Relaxed surfaces of Pd3Te4 (C2/m)

Miller indices refer to the conventional cell with roughly a = 13.2 Å, b = 4.2 Å, c = 7.0 Å, beta = 121.5°. A slab's termination, or an adsorbate's site, needn't be the most stable one. Unless it was free, the lattice is the bulk crystal's, which may come from another functional.

A (100) slab with O added as an adsorbate (OPd12Te16), relaxed in RPBE with the first 14 atoms held:
29
Lattice="4.2535 7.1053 0 -4.2535 7.1053 0 0 0 25.4649" pbc="T T F"
Te 0 4.817 7.209
Te -2.127 8.369 7.209
Te 2.127 8.369 7.209
Te 0 11.922 7.209
Pd 0 0.111 8.515
Pd -2.127 3.665 8.515
Pd 2.127 3.665 8.515
Pd 0 7.217 8.515
Te 0 2.494 9.964
Te -2.127 6.047 9.963
Te 2.127 6.047 9.963
Te 0 9.599 9.964
Pd 0 0.1 11.483
Pd 0 7.205 11.483
Pd -2.127 3.665 11.481
Pd 2.127 3.66 11.495
Te 2.127 8.363 12.856
Te -2.127 8.355 13.041
Te -0.013 4.824 13.05
Te 0.013 11.929 13.05
Pd -0.057 0.127 14.474
Pd -2.127 3.586 14.473
Pd 2.127 3.65 14.492
Pd 0.057 7.232 14.474
Te -0.006 2.49 15.78
Te -2.127 6.023 15.794
Te 2.127 6.059 15.781
Te 0.006 9.595 15.78
O -2.127 5.936 17.636

A (100) slab with O added as an adsorbate (OPd12Te16), relaxed in RPBE with the first 14 atoms held:
29
Lattice="4.2535 7.1053 0 -4.2535 7.1053 0 0 0 25.4649" pbc="T T F"
Te 0 4.817 7.209
Te -2.127 8.369 7.209
Te 2.127 8.369 7.209
Te 0 11.922 7.209
Pd 0 0.111 8.515
Pd -2.127 3.665 8.515
Pd 2.127 3.665 8.515
Pd 0 7.217 8.515
Te 0 2.494 9.964
Te -2.127 6.047 9.963
Te 2.127 6.047 9.963
Te 0 9.599 9.964
Pd 0 0.1 11.483
Pd 0 7.205 11.483
Pd -2.129 3.615 11.474
Pd 2.129 3.615 11.474
Te 0 4.821 12.914
Te 0 11.907 12.936
Te -2.174 8.375 13.063
Te 2.174 8.375 13.063
Pd 0 7.194 14.435
Pd -2.081 3.649 14.461
Pd 2.081 3.649 14.461
Pd 0 14.134 14.483
Te 0 9.609 15.732
Te -2.085 6.011 15.766
Te 2.085 6.011 15.766
Te 0 3.137 16.107
O 0 1.234 16.256

A (100) slab with O added as an adsorbate (OPd12Te16), relaxed in RPBE with the first 14 atoms held:
29
Lattice="4.2535 7.1053 0 -4.2535 7.1053 0 0 0 25.4649" pbc="T T F"
Te 0 4.817 7.209
Te -2.127 8.369 7.209
Te 2.127 8.369 7.209
Te 0 11.922 7.209
Pd 0 0.111 8.515
Pd -2.127 3.665 8.515
Pd 2.127 3.665 8.515
Pd 0 7.217 8.515
Te 0 2.494 9.964
Te -2.127 6.047 9.963
Te 2.127 6.047 9.963
Te 0 9.599 9.964
Pd 0 0.1 11.483
Pd 0 7.205 11.483
Pd -2.123 3.638 11.435
Pd 2.102 3.635 11.488
Te -0.012 11.912 12.824
Te 0.022 4.729 13.122
Te -2.079 8.337 13.05
Te 2.215 8.369 13.101
Pd -2.182 3.672 14.34
Pd -4.157 7.148 14.483
Pd 0.068 7.166 14.465
Pd -2.034 10.708 14.485
Te -2.049 5.927 15.751
Te 2.206 6.012 15.76
Te 0.132 9.596 15.75
Te 0.498 2.218 16.092
O -2.625 8.636 17.4

A (100) slab with O2H added as an adsorbate (HO2Pd12Te16), relaxed in RPBE with the first 14 atoms held:
31
Lattice="4.2535 7.1053 0 -4.2535 7.1053 0 0 0 25.4649" pbc="T T F"
Te 0 4.817 7.209
Te -2.127 8.369 7.209
Te 2.127 8.369 7.209
Te 0 11.922 7.209
Pd 0 0.111 8.515
Pd -2.127 3.665 8.515
Pd 2.127 3.665 8.515
Pd 0 7.217 8.515
Te 0 2.494 9.964
Te -2.127 6.047 9.963
Te 2.127 6.047 9.963
Te 0 9.599 9.964
Pd 0 0.1 11.483
Pd 0 7.205 11.483
Pd -2.103 3.646 11.456
Pd 2.127 3.629 11.487
Te 0.03 4.834 12.91
Te -2.188 8.327 13.01
Te 2.07 8.356 13.032
Te -0.015 11.816 13.084
Pd -2.108 3.626 14.376
Pd 2.036 3.577 14.484
Pd 4.19 7.131 14.453
Pd -0.086 7.168 14.492
Te -2.197 5.928 15.746
Te -0.119 2.441 15.754
Te 2.055 5.996 15.751
Te -0.199 9.5 15.899
O -1.141 8.579 17.569
H -2.33 9.721 18.528
O -1.368 9.565 18.628
